Relaxed structures from a DFT study of an adlayer of Al(CH3) on Ir(211)

They can include metastable forms and reference structures, such as a clean host or a free molecule. Learned potentials proposed many of the starting structures, and made any amorphous part.

A slab (Al6C6H18Ir72), relaxed in rev-vdW-DF2 with the first 36 atoms held:
102
Lattice="10.5678 0 0 -2.1136 10.3543 0 0 0 27.5" pbc="T T F"
Ir 9.511 0.863 6
Ir 7.397 2.589 6
Ir 5.284 4.314 6
Ir 3.17 6.04 6
Ir 1.057 7.766 6
Ir -1.057 9.492 6
Ir 3.523 0 6.788
Ir 1.409 1.726 6.788
Ir -0.705 3.451 6.788
Ir 7.75 5.177 6.788
Ir 5.636 6.903 6.788
Ir 3.523 8.629 6.788
Ir 5.988 0.863 7.575
Ir 3.875 2.589 7.575
Ir 1.761 4.314 7.575
Ir -0.352 6.04 7.575
Ir 8.102 7.766 7.575
Ir 5.988 9.492 7.575
Ir 0 0 8.363
Ir 8.454 1.726 8.363
Ir 6.341 3.451 8.363
Ir 4.227 5.177 8.363
Ir 2.114 6.903 8.363
Ir 0 8.629 8.363
Ir 2.466 0.863 9.151
Ir 0.352 2.589 9.151
Ir 8.806 4.314 9.151
Ir 6.693 6.04 9.151
Ir 4.579 7.766 9.151
Ir 2.466 9.492 9.151
Ir 7.045 0 9.938
Ir 4.932 1.726 9.938
Ir 2.818 3.451 9.938
Ir 0.705 5.177 9.938
Ir -1.409 6.903 9.938
Ir 7.045 8.629 9.938
Ir 9.497 0.85 10.707
Ir 7.384 2.577 10.703
Ir 5.273 4.297 10.683
Ir 3.158 6.024 10.703
Ir 1.043 7.75 10.712
Ir -1.072 9.47 10.684
Ir 1.38 1.706 11.475
Ir 9.837 3.437 11.5
Ir 7.747 5.157 11.493
Ir 5.623 6.878 11.476
Ir 3.504 8.6 11.481
Ir 1.394 10.33 11.469
Ir 1.76 4.325 12.24
Ir 5.992 9.507 12.242
Ir 6.004 0.865 12.253
Ir 3.879 2.603 12.253
Ir -0.347 6.043 12.284
Ir 8.116 7.765 12.284
Ir 6.324 3.472 13.111
Ir 4.24 5.175 13.115
Ir -0.009 8.643 13.109
Ir -2.09 10.343 13.104
Ir 8.475 1.734 13.154
Ir 2.128 6.928 13.166
Ir 2.453 0.844 13.793
Ir 0.385 2.574 13.826
Ir 6.654 6.021 13.793
Ir 4.587 7.777 13.822
Ir 2.464 9.512 13.825
Ir 8.766 4.266 13.941
Ir 4.868 1.672 14.488
Ir 2.791 3.366 14.496
Ir 6.97 8.578 14.543
Ir 4.893 10.338 14.54
Ir 0.749 5.129 14.58
Ir 9.105 6.88 14.625
Al 9.482 0.576 15.36
Al 7.135 2.581 15.37
Al 3.175 5.729 15.388
Al 0.821 7.711 15.364
Al 9.508 5.033 16.264
Al 8.039 7.854 16.585
C 10.248 1.127 17.1
H 0.005 2.177 17.103
C 3.945 6.251 17.13
C 1.267 8.502 17.12
H 4.224 7.314 17.165
H 2.308 8.848 17.178
H 0.584 0.518 17.277
C 6.973 2.934 17.315
H 4.857 5.646 17.27
H 0.619 9.383 17.273
H 6.677 3.979 17.499
H 6.16 2.285 17.677
H 9.549 0.964 17.935
H 7.874 2.714 17.901
H 1.089 7.788 17.941
H 3.252 6.032 17.957
C -0.966 4.836 18.217
H -0.589 3.845 18.507
C 7.883 7.98 18.532
H -0.246 5.588 18.581
H 8.644 5.002 18.728
H 7.406 8.929 18.817
H 7.255 7.158 18.908
H 8.864 7.915 19.026

A slab (Al6C6H18Ir72), relaxed in rev-vdW-DF2 with the first 36 atoms held:
102
Lattice="10.5678 0 0 -2.1136 10.3543 0 0 0 27.5" pbc="T T F"
Ir 9.511 0.863 6
Ir 7.397 2.589 6
Ir 5.284 4.314 6
Ir 3.17 6.04 6
Ir 1.057 7.766 6
Ir -1.057 9.492 6
Ir 3.523 0 6.788
Ir 1.409 1.726 6.788
Ir -0.705 3.451 6.788
Ir 7.75 5.177 6.788
Ir 5.636 6.903 6.788
Ir 3.523 8.629 6.788
Ir 5.988 0.863 7.575
Ir 3.875 2.589 7.575
Ir 1.761 4.314 7.575
Ir -0.352 6.04 7.575
Ir 8.102 7.766 7.575
Ir 5.988 9.492 7.575
Ir 0 0 8.363
Ir 8.454 1.726 8.363
Ir 6.341 3.451 8.363
Ir 4.227 5.177 8.363
Ir 2.114 6.903 8.363
Ir 0 8.629 8.363
Ir 2.466 0.863 9.151
Ir 0.352 2.589 9.151
Ir 8.806 4.314 9.151
Ir 6.693 6.04 9.151
Ir 4.579 7.766 9.151
Ir 2.466 9.492 9.151
Ir 7.045 0 9.938
Ir 4.932 1.726 9.938
Ir 2.818 3.451 9.938
Ir 0.705 5.177 9.938
Ir -1.409 6.903 9.938
Ir 7.045 8.629 9.938
Ir 9.498 0.847 10.71
Ir 7.385 2.573 10.71
Ir 5.272 4.301 10.68
Ir 3.159 6.03 10.708
Ir 1.049 7.753 10.708
Ir -1.068 9.477 10.681
Ir 1.393 1.698 11.471
Ir 9.839 3.422 11.481
Ir 7.726 5.156 11.471
Ir 5.609 6.894 11.488
Ir 3.509 8.612 11.527
Ir 1.406 10.325 11.488
Ir 3.877 2.593 12.228
Ir 8.106 7.769 12.228
Ir 6.002 0.851 12.275
Ir 1.764 4.322 12.25
Ir -0.345 6.045 12.25
Ir 5.974 9.502 12.275
Ir 6.338 3.455 13.107
Ir 4.253 5.157 13.101
Ir 2.123 6.914 13.149
Ir -0.025 8.65 13.101
Ir -2.11 10.353 13.107
Ir 8.464 1.738 13.188
Ir 2.429 0.852 13.791
Ir 0.373 2.597 13.825
Ir 8.81 4.337 13.826
Ir 6.69 6.002 13.792
Ir 4.579 7.687 13.948
Ir 2.389 9.476 13.948
Ir 4.843 1.748 14.521
Ir 2.779 3.392 14.487
Ir 0.678 5.145 14.528
Ir 9.109 6.853 14.487
Ir 7.085 8.547 14.522
Ir 4.918 10.337 14.665
Al 9.533 0.587 15.377
Al 7.123 2.555 15.376
Al 3.215 5.794 15.362
Al 0.809 7.758 15.363
Al 5.096 0.057 16.282
Al 5.373 8.453 16.281
C 10.26 1.149 17.122
C 7.519 3.367 17.129
H 8.495 3.873 17.149
H -0.141 2.234 17.182
H 0.666 0.648 17.252
H 6.739 4.121 17.327
C 3.504 5.685 17.32
C 0.65 8.022 17.32
H 4.557 5.444 17.535
H 0.071 8.939 17.514
H 2.882 4.849 17.676
H 0.072 7.166 17.703
H 9.598 0.847 17.949
H 7.494 2.618 17.936
H 3.225 6.581 17.889
H 1.59 8.077 17.882
C 4.769 0.224 18.208
C 5.594 8.164 18.208
H 3.709 0.447 18.403
H 6.173 7.245 18.386
H 5.366 1.084 18.554
H 6.18 9.014 18.596
H 4.661 8.1 18.781
H 2.941 9.702 18.805

A slab (Al6C6H18Ir72), relaxed in rev-vdW-DF2 with the first 36 atoms held:
102
Lattice="10.5678 0 0 -2.1136 10.3543 0 0 0 27.5" pbc="T T F"
Ir 9.511 0.863 6
Ir 7.397 2.589 6
Ir 5.284 4.314 6
Ir 3.17 6.04 6
Ir 1.057 7.766 6
Ir -1.057 9.492 6
Ir 3.523 0 6.788
Ir 1.409 1.726 6.788
Ir -0.705 3.451 6.788
Ir 7.75 5.177 6.788
Ir 5.636 6.903 6.788
Ir 3.523 8.629 6.788
Ir 5.988 0.863 7.575
Ir 3.875 2.589 7.575
Ir 1.761 4.314 7.575
Ir -0.352 6.04 7.575
Ir 8.102 7.766 7.575
Ir 5.988 9.492 7.575
Ir 0 0 8.363
Ir 8.454 1.726 8.363
Ir 6.341 3.451 8.363
Ir 4.227 5.177 8.363
Ir 2.114 6.903 8.363
Ir 0 8.629 8.363
Ir 2.466 0.863 9.151
Ir 0.352 2.589 9.151
Ir 8.806 4.314 9.151
Ir 6.693 6.04 9.151
Ir 4.579 7.766 9.151
Ir 2.466 9.492 9.151
Ir 7.045 0 9.938
Ir 4.932 1.726 9.938
Ir 2.818 3.451 9.938
Ir 0.705 5.177 9.938
Ir -1.409 6.903 9.938
Ir 7.045 8.629 9.938
Ir 9.497 0.85 10.707
Ir 7.384 2.577 10.703
Ir 5.273 4.297 10.683
Ir 3.159 6.024 10.703
Ir 1.043 7.75 10.712
Ir -1.072 9.469 10.684
Ir 1.38 1.706 11.475
Ir 9.837 3.437 11.5
Ir 7.747 5.157 11.493
Ir 5.623 6.878 11.476
Ir 3.504 8.6 11.481
Ir 1.394 10.33 11.469
Ir 1.76 4.325 12.24
Ir 5.992 9.507 12.242
Ir 6.004 0.865 12.253
Ir 3.879 2.603 12.253
Ir -0.347 6.043 12.284
Ir 8.116 7.765 12.284
Ir 6.324 3.472 13.111
Ir 4.241 5.175 13.115
Ir -0.009 8.643 13.109
Ir -2.09 10.343 13.104
Ir 8.475 1.734 13.154
Ir 2.128 6.927 13.166
Ir 2.454 0.844 13.793
Ir 0.385 2.575 13.826
Ir 6.654 6.021 13.792
Ir 4.587 7.777 13.822
Ir 2.464 9.512 13.825
Ir 8.766 4.266 13.942
Ir 4.869 1.672 14.488
Ir 2.791 3.366 14.496
Ir 6.97 8.578 14.543
Ir 4.893 10.338 14.54
Ir 0.749 5.129 14.58
Ir 9.105 6.88 14.625
Al 9.482 0.576 15.36
Al 7.136 2.581 15.37
Al 3.175 5.728 15.388
Al 0.821 7.71 15.364
Al 9.507 5.034 16.265
Al 8.046 7.86 16.585
C 10.25 1.129 17.099
H 0.005 2.179 17.101
C 3.948 6.249 17.129
C 1.269 8.502 17.119
H 4.226 7.312 17.165
H 2.311 8.848 17.176
H 0.589 0.523 17.273
C 6.976 2.926 17.316
H 4.86 5.645 17.267
H 0.622 9.383 17.273
H 6.669 3.968 17.504
H 6.171 2.268 17.678
H 9.553 0.964 17.935
H 7.882 2.715 17.899
H 1.093 7.789 17.941
H 3.256 6.029 17.956
C -0.967 4.838 18.217
H -0.581 3.85 18.507
C 7.903 7.995 18.532
H -0.255 5.597 18.583
H 8.64 4.994 18.727
H 7.401 8.931 18.815
H 7.305 7.157 18.922
H 8.891 7.964 19.016

A slab (Al7C7H21Ir72), relaxed in rev-vdW-DF2 with the first 36 atoms held:
107
Lattice="10.5678 0 0 -2.1136 10.3543 0 0 0 27.5" pbc="T T F"
Ir 9.511 0.863 6
Ir 7.397 2.589 6
Ir 5.284 4.314 6
Ir 3.17 6.04 6
Ir 1.057 7.766 6
Ir -1.057 9.492 6
Ir 3.523 0 6.788
Ir 1.409 1.726 6.788
Ir -0.705 3.451 6.788
Ir 7.75 5.177 6.788
Ir 5.636 6.903 6.788
Ir 3.523 8.629 6.788
Ir 5.988 0.863 7.575
Ir 3.875 2.589 7.575
Ir 1.761 4.314 7.575
Ir -0.352 6.04 7.575
Ir 8.102 7.766 7.575
Ir 5.988 9.492 7.575
Ir 0 0 8.363
Ir 8.454 1.726 8.363
Ir 6.341 3.451 8.363
Ir 4.227 5.177 8.363
Ir 2.114 6.903 8.363
Ir 0 8.629 8.363
Ir 2.466 0.863 9.151
Ir 0.352 2.589 9.151
Ir 8.806 4.314 9.151
Ir 6.693 6.04 9.151
Ir 4.579 7.766 9.151
Ir 2.466 9.492 9.151
Ir 7.045 0 9.938
Ir 4.932 1.726 9.938
Ir 2.818 3.451 9.938
Ir 0.705 5.177 9.938
Ir -1.409 6.903 9.938
Ir 7.045 8.629 9.938
Ir 9.498 0.85 10.713
Ir 7.386 2.58 10.7
Ir 5.272 4.3 10.684
Ir 3.164 6.027 10.7
Ir 1.047 7.751 10.713
Ir -1.074 9.47 10.682
Ir 1.382 1.708 11.476
Ir 9.84 3.443 11.497
Ir 7.741 5.161 11.495
Ir 5.622 6.891 11.495
Ir 3.519 8.604 11.497
Ir 1.398 10.325 11.475
Ir 6.002 0.861 12.232
Ir 1.757 4.327 12.232
Ir 3.883 2.598 12.252
Ir -0.349 6.043 12.278
Ir 8.101 7.764 12.294
Ir 5.991 9.495 12.278
Ir 8.476 1.733 13.134
Ir 6.328 3.467 13.107
Ir 4.245 5.167 13.107
Ir 2.117 6.926 13.133
Ir -0.013 8.648 13.097
Ir -2.092 10.345 13.097
Ir 2.456 0.851 13.794
Ir 0.387 2.579 13.827
Ir 6.666 6.007 13.793
Ir 2.45 9.523 13.827
Ir 8.769 4.262 13.947
Ir 4.535 7.718 13.947
Ir 4.865 1.684 14.484
Ir 2.791 3.377 14.484
Ir 6.992 0.05 14.573
Ir 0.764 5.135 14.573
Ir 9.123 6.873 14.616
Ir 7.023 8.587 14.616
Al 9.5 0.635 15.339
Al 0.836 7.71 15.339
Al 7.121 2.602 15.39
Al 3.239 5.771 15.39
Al 9.515 5.022 16.256
Al 5.131 8.601 16.257
Al 8.256 7.954 16.604
C 10.249 1.201 17.084
H -0.036 2.262 17.093
C 1.244 8.554 17.084
H 2.229 9.041 17.094
H 0.611 0.632 17.256
C 6.944 3.01 17.324
C 3.678 5.674 17.323
H 0.503 9.354 17.256
H 6.71 4.073 17.494
H 4.767 5.653 17.49
H 6.085 2.416 17.677
H 3.265 4.715 17.676
H 9.56 1.007 17.922
H 7.819 2.739 17.929
H 3.243 6.479 17.931
H 1.19 7.84 17.922
C -0.944 4.839 18.211
C 4.931 8.667 18.212
H -0.614 3.834 18.511
H 3.88 8.773 18.515
H -0.187 5.559 18.561
C 8.41 8.142 18.55
H 5.473 9.562 18.561
H 8.678 5.055 18.727
H 5.348 7.79 18.726
H -1.116 8.018 18.88
H 8.052 9.126 18.884
H 7.804 7.373 19.055

A slab (Al7C7H21Ir72), relaxed in rev-vdW-DF2 with the first 36 atoms held:
107
Lattice="10.5678 0 0 -2.1136 10.3543 0 0 0 27.5" pbc="T T F"
Ir 9.511 0.863 6
Ir 7.397 2.589 6
Ir 5.284 4.314 6
Ir 3.17 6.04 6
Ir 1.057 7.766 6
Ir -1.057 9.492 6
Ir 3.523 0 6.788
Ir 1.409 1.726 6.788
Ir -0.705 3.451 6.788
Ir 7.75 5.177 6.788
Ir 5.636 6.903 6.788
Ir 3.523 8.629 6.788
Ir 5.988 0.863 7.575
Ir 3.875 2.589 7.575
Ir 1.761 4.314 7.575
Ir -0.352 6.04 7.575
Ir 8.102 7.766 7.575
Ir 5.988 9.492 7.575
Ir 0 0 8.363
Ir 8.454 1.726 8.363
Ir 6.341 3.451 8.363
Ir 4.227 5.177 8.363
Ir 2.114 6.903 8.363
Ir 0 8.629 8.363
Ir 2.466 0.863 9.151
Ir 0.352 2.589 9.151
Ir 8.806 4.314 9.151
Ir 6.693 6.04 9.151
Ir 4.579 7.766 9.151
Ir 2.466 9.492 9.151
Ir 7.045 0 9.938
Ir 4.932 1.726 9.938
Ir 2.818 3.451 9.938
Ir 0.705 5.177 9.938
Ir -1.409 6.903 9.938
Ir 7.045 8.629 9.938
Ir 9.51 0.846 10.692
Ir 7.391 2.571 10.711
Ir 5.27 4.298 10.692
Ir 3.154 6.03 10.711
Ir 1.041 7.761 10.692
Ir -1.068 9.478 10.681
Ir 1.393 1.713 11.502
Ir 9.86 3.426 11.498
Ir 7.729 5.146 11.485
Ir 5.61 6.876 11.484
Ir 3.499 8.62 11.498
Ir 1.4 10.336 11.502
Ir 3.875 2.589 12.238
Ir -0.346 6.04 12.231
Ir 8.11 7.775 12.245
Ir 5.987 9.498 12.231
Ir 5.995 0.863 12.275
Ir 1.76 4.32 12.275
Ir 8.471 1.729 13.106
Ir 6.352 3.457 13.143
Ir 4.23 5.19 13.143
Ir 2.114 6.919 13.106
Ir -0.017 8.647 13.091
Ir -2.092 10.341 13.091
Ir 2.466 0.863 13.814
Ir 8.802 4.334 13.826
Ir 6.675 6.018 13.848
Ir 4.599 7.765 13.826
Ir 0.305 2.526 13.983
Ir 2.414 9.432 13.983
Ir 9.086 6.849 14.475
Ir 7.008 8.546 14.475
Ir 4.893 1.71 14.565
Ir 2.81 3.41 14.565
Ir 0.635 5.214 14.581
Ir 4.982 10.294 14.581
Al 7.347 2.362 15.342
Al 2.958 5.945 15.342
Al 9.672 0.528 15.407
Al 5.109 4.1 15.442
Al 0.696 7.857 15.407
Al 0.995 3.401 16.271
Al 3.134 10.283 16.271
C 8.118 3.068 17.03
C 3.496 6.842 17.03
H 9.19 2.838 17.062
H 8.012 4.158 17.108
H 4.585 6.957 17.108
H 3.056 7.846 17.063
C 10.178 0.286 17.312
C 0.359 8.3 17.314
C 5.344 4.388 17.393
H 0.659 0.551 17.515
H -0.675 7.98 17.517
H 0.422 9.378 17.524
H 7.945 9.565 17.52
H 6.012 5.207 17.693
H 5.716 3.449 17.822
H 4.349 4.564 17.822
H 7.66 2.597 17.914
H 3.127 6.298 17.914
H 9.532 0.839 18.007
H 1.022 7.763 18.006
C 5.113 0.037 18.226
C 1.13 3.288 18.226
H 4.248 0.658 18.507
H 1.9 2.552 18.505
H 6.023 0.539 18.594
H 1.457 4.275 18.593
H 0.195 3.025 18.736
H 2.913 9.423 18.735

A slab (Al7C7H21Ir72), relaxed in rev-vdW-DF2 with the first 36 atoms held:
107
Lattice="10.5678 0 0 -2.1136 10.3543 0 0 0 27.5" pbc="T T F"
Ir 9.511 0.863 6
Ir 7.397 2.589 6
Ir 5.284 4.314 6
Ir 3.17 6.04 6
Ir 1.057 7.766 6
Ir -1.057 9.492 6
Ir 3.523 0 6.788
Ir 1.409 1.726 6.788
Ir -0.705 3.451 6.788
Ir 7.75 5.177 6.788
Ir 5.636 6.903 6.788
Ir 3.523 8.629 6.788
Ir 5.988 0.863 7.575
Ir 3.875 2.589 7.575
Ir 1.761 4.314 7.575
Ir -0.352 6.04 7.575
Ir 8.102 7.766 7.575
Ir 5.988 9.492 7.575
Ir 0 0 8.363
Ir 8.454 1.726 8.363
Ir 6.341 3.451 8.363
Ir 4.227 5.177 8.363
Ir 2.114 6.903 8.363
Ir 0 8.629 8.363
Ir 2.466 0.863 9.151
Ir 0.352 2.589 9.151
Ir 8.806 4.314 9.151
Ir 6.693 6.04 9.151
Ir 4.579 7.766 9.151
Ir 2.466 9.492 9.151
Ir 7.045 0 9.938
Ir 4.932 1.726 9.938
Ir 2.818 3.451 9.938
Ir 0.705 5.177 9.938
Ir -1.409 6.903 9.938
Ir 7.045 8.629 9.938
Ir 9.498 0.85 10.706
Ir 7.383 2.571 10.712
Ir 5.267 4.295 10.688
Ir 3.16 6.033 10.708
Ir 1.048 7.756 10.702
Ir -1.066 9.479 10.677
Ir 1.401 1.705 11.473
Ir 9.844 3.423 11.484
Ir 7.727 5.153 11.474
Ir 5.607 6.894 11.488
Ir 3.511 8.616 11.524
Ir 1.408 10.335 11.495
Ir 1.767 4.33 12.235
Ir -0.34 6.042 12.248
Ir 8.108 7.768 12.219
Ir 5.994 0.853 12.302
Ir 3.889 2.587 12.282
Ir 5.979 9.504 12.268
Ir 0.012 0.006 13.096
Ir 6.336 3.457 13.103
Ir 4.255 5.16 13.097
Ir 2.124 6.913 13.143
Ir -0.023 8.652 13.094
Ir 8.464 1.738 13.176
Ir 2.425 0.853 13.795
Ir 0.365 2.606 13.824
Ir 8.806 4.332 13.826
Ir 6.693 6.006 13.793
Ir 4.593 7.69 13.938
Ir 2.398 9.452 13.936
Ir 2.746 3.424 14.539
Ir 0.664 5.163 14.526
Ir 9.108 6.848 14.474
Ir 7.106 8.553 14.5
Ir 4.868 1.724 14.627
Ir 4.957 10.32 14.664
Al 9.554 0.594 15.367
Al 7.154 2.547 15.374
Al 3.149 5.822 15.358
Al 0.776 7.798 15.366
Al 5.457 8.427 16.282
Al 3.047 10.265 16.275
Al 3.771 2.684 16.588
C 10.263 1.135 17.131
C 7.562 3.376 17.123
H -0.008 2.193 17.155
H 8.6 3.732 17.201
H 6.903 4.254 17.243
H 0.588 0.519 17.33
C 3.314 6.134 17.314
C 0.379 8.173 17.277
H 0.109 9.234 17.4
H -0.511 7.571 17.522
H 3.274 7.187 17.621
H 4.244 5.706 17.722
H 2.46 5.626 17.79
H 9.531 0.953 17.934
H 7.369 2.676 17.953
H 1.171 7.921 17.991
C 5.945 8.004 18.137
H 6.388 6.995 18.167
C 2.928 10.053 18.233
H 6.733 8.719 18.426
C 3.559 2.764 18.535
H 3.15 9.036 18.582
H 1.943 10.328 18.633
H 5.794 0.372 18.677
H 3.123 3.724 18.842
H 2.875 1.964 18.859
H 5.139 8.055 18.879
H 4.516 2.627 19.06

A slab (Al7C7H21Ir72), relaxed in rev-vdW-DF2 with the first 36 atoms held:
107
Lattice="10.5678 0 0 -2.1136 10.3543 0 0 0 27.5" pbc="T T F"
Ir 9.511 0.863 6
Ir 7.397 2.589 6
Ir 5.284 4.314 6
Ir 3.17 6.04 6
Ir 1.057 7.766 6
Ir -1.057 9.492 6
Ir 3.523 0 6.788
Ir 1.409 1.726 6.788
Ir -0.705 3.451 6.788
Ir 7.75 5.177 6.788
Ir 5.636 6.903 6.788
Ir 3.523 8.629 6.788
Ir 5.988 0.863 7.575
Ir 3.875 2.589 7.575
Ir 1.761 4.314 7.575
Ir -0.352 6.04 7.575
Ir 8.102 7.766 7.575
Ir 5.988 9.492 7.575
Ir 0 0 8.363
Ir 8.454 1.726 8.363
Ir 6.341 3.451 8.363
Ir 4.227 5.177 8.363
Ir 2.114 6.903 8.363
Ir 0 8.629 8.363
Ir 2.466 0.863 9.151
Ir 0.352 2.589 9.151
Ir 8.806 4.314 9.151
Ir 6.693 6.04 9.151
Ir 4.579 7.766 9.151
Ir 2.466 9.492 9.151
Ir 7.045 0 9.938
Ir 4.932 1.726 9.938
Ir 2.818 3.451 9.938
Ir 0.705 5.177 9.938
Ir -1.409 6.903 9.938
Ir 7.045 8.629 9.938
Ir 9.501 0.848 10.706
Ir 7.387 2.577 10.677
Ir 5.276 4.304 10.702
Ir 3.165 6.028 10.708
Ir 1.041 7.745 10.688
Ir -1.071 9.474 10.712
Ir 1.385 1.701 11.484
Ir 9.845 3.439 11.473
Ir 7.731 5.172 11.495
Ir 5.626 6.889 11.524
Ir 3.52 8.598 11.488
Ir 1.39 10.327 11.474
Ir 5.99 0.87 12.219
Ir 3.874 2.601 12.248
Ir 1.776 4.323 12.235
Ir -0.356 6.054 12.281
Ir 8.091 7.769 12.301
Ir 6.002 9.484 12.268
Ir 8.458 1.739 13.096
Ir 6.369 3.433 13.094
Ir 4.235 5.189 13.143
Ir 2.091 6.927 13.097
Ir 0.006 8.625 13.103
Ir 0.009 0.012 13.176
Ir 2.484 0.865 13.826
Ir 0.367 2.604 13.824
Ir 8.805 4.272 13.794
Ir 2.432 9.485 13.793
Ir 6.667 5.965 13.936
Ir 4.502 7.764 13.939
Ir 6.959 0.045 14.5
Ir 4.888 1.665 14.474
Ir 2.812 3.408 14.526
Ir 0.692 5.101 14.539
Ir 9.169 6.84 14.627
Ir 7.007 8.646 14.664
Al 9.238 0.85 15.367
Al 5.372 4.045 15.367
Al 2.961 5.976 15.358
Al -1.048 9.244 15.374
Al 7.334 6.763 16.276
Al 5.051 8.758 16.28
Al -0.238 5.958 16.588
C 9.629 1.653 17.13
C -0.318 9.808 17.123
H 1.948 0.54 17.199
H 0.038 2.158 17.151
H 0.67 9.329 17.245
H 8.847 2.404 17.332
C 5.824 3.733 17.277
C 3.233 6.198 17.315
H 6.918 3.702 17.404
H 5.431 2.733 17.521
H 4.272 6.369 17.621
H 2.627 7.023 17.723
H 2.905 5.259 17.79
H 9.601 0.9 17.933
H 5.404 4.45 17.993
H -0.969 9.486 17.953
C 4.537 9.147 18.137
C 7.149 6.61 18.235
H 3.46 9.374 18.167
H 5.076 10.065 18.425
C -0.12 5.768 18.536
H 7.629 5.71 18.64
H 6.108 6.611 18.583
H 7.646 7.492 18.674
H 0.907 5.542 18.848
H -0.762 4.933 18.858
H 4.753 8.368 18.879
H -0.456 6.675 19.06

A slab (Al9C9H27Ir72), relaxed in rev-vdW-DF2 with the first 36 atoms held:
117
Lattice="10.5678 0 0 -2.1136 10.3543 0 0 0 27.5" pbc="T T F"
Ir 9.511 0.863 6
Ir 7.397 2.589 6
Ir 5.284 4.314 6
Ir 3.17 6.04 6
Ir 1.057 7.766 6
Ir -1.057 9.492 6
Ir 3.523 0 6.788
Ir 1.409 1.726 6.788
Ir -0.705 3.451 6.788
Ir 7.75 5.177 6.788
Ir 5.636 6.903 6.788
Ir 3.523 8.629 6.788
Ir 5.988 0.863 7.575
Ir 3.875 2.589 7.575
Ir 1.761 4.314 7.575
Ir -0.352 6.04 7.575
Ir 8.102 7.766 7.575
Ir 5.988 9.492 7.575
Ir 0 0 8.363
Ir 8.454 1.726 8.363
Ir 6.341 3.451 8.363
Ir 4.227 5.177 8.363
Ir 2.114 6.903 8.363
Ir 0 8.629 8.363
Ir 2.466 0.863 9.151
Ir 0.352 2.589 9.151
Ir 8.806 4.314 9.151
Ir 6.693 6.04 9.151
Ir 4.579 7.766 9.151
Ir 2.466 9.492 9.151
Ir 7.045 0 9.938
Ir 4.932 1.726 9.938
Ir 2.818 3.451 9.938
Ir 0.705 5.177 9.938
Ir -1.409 6.903 9.938
Ir 7.045 8.629 9.938
Ir 9.51 0.861 10.685
Ir 7.402 2.576 10.692
Ir 5.275 4.303 10.713
Ir 3.159 6.026 10.701
Ir 1.047 7.755 10.713
Ir -1.071 9.493 10.692
Ir 1.412 1.716 11.51
Ir 9.853 3.453 11.51
Ir 7.743 5.154 11.514
Ir 5.613 6.892 11.511
Ir 3.516 8.604 11.511
Ir 1.388 10.344 11.514
Ir 5.988 0.863 12.199
Ir 8.102 7.766 12.199
Ir 6 9.505 12.237
Ir 3.873 2.583 12.277
Ir 1.751 4.303 12.292
Ir -0.358 6.038 12.276
Ir 10.546 0.015 13.093
Ir 8.473 1.708 13.093
Ir 6.356 3.452 13.085
Ir 4.221 5.173 13.109
Ir 2.11 6.897 13.108
Ir -0.003 8.645 13.085
Ir 6.681 6.048 13.839
Ir 2.476 9.482 13.839
Ir 0.315 2.544 13.853
Ir 2.429 0.785 13.997
Ir 8.737 4.264 13.997
Ir 4.492 7.659 14.104
Ir 5.008 1.672 14.539
Ir 9.091 6.968 14.537
Ir 6.989 8.559 14.49
Ir 4.874 10.286 14.489
Ir 2.834 3.423 14.634
Ir 0.673 5.189 14.635
Al 5.259 4.108 15.326
Al 0.859 7.702 15.326
Al 7.552 2.246 15.416
Al -1.423 9.575 15.416
Al 3.052 5.896 15.501
Al 0.94 3.311 16.234
Al 3.345 1.582 16.302
Al 9.333 5.321 16.302
Al 5.275 8.619 16.3
C 5.9 4.742 17.091
C 1.35 8.46 17.091
H 6.989 4.651 17.152
H 1.035 9.507 17.152
H 5.652 5.796 17.27
H 2.432 8.436 17.267
C 7.844 2.088 17.373
C -1.637 9.813 17.375
H 8.66 1.37 17.542
C 3.037 5.882 17.511
H 10.154 0.081 17.55
H 6.92 1.651 17.785
H 3.366 4.882 17.827
H 1.99 6.001 17.826
H 8.724 8.81 17.782
H 8.065 3 17.938
H 5.474 4.138 17.908
H 0.849 7.919 17.909
H -0.801 10.24 17.939
H 3.639 6.623 18.05
C 0.641 2.949 18.148
C 3.698 1.416 18.236
C 9.085 5.649 18.231
H 8.38 6.489 18.34
C 5.284 8.637 18.263
H 4.655 0.885 18.361
H 0.922 1.931 18.441
H -0.399 3.107 18.454
H 3.814 2.433 18.646
H 5.943 9.458 18.585
H 1.274 3.656 18.709
H -0.511 5.96 18.65
H 5.674 7.701 18.69
H 4.284 8.82 18.685
H 2.94 0.896 18.836
H 8.71 4.812 18.834
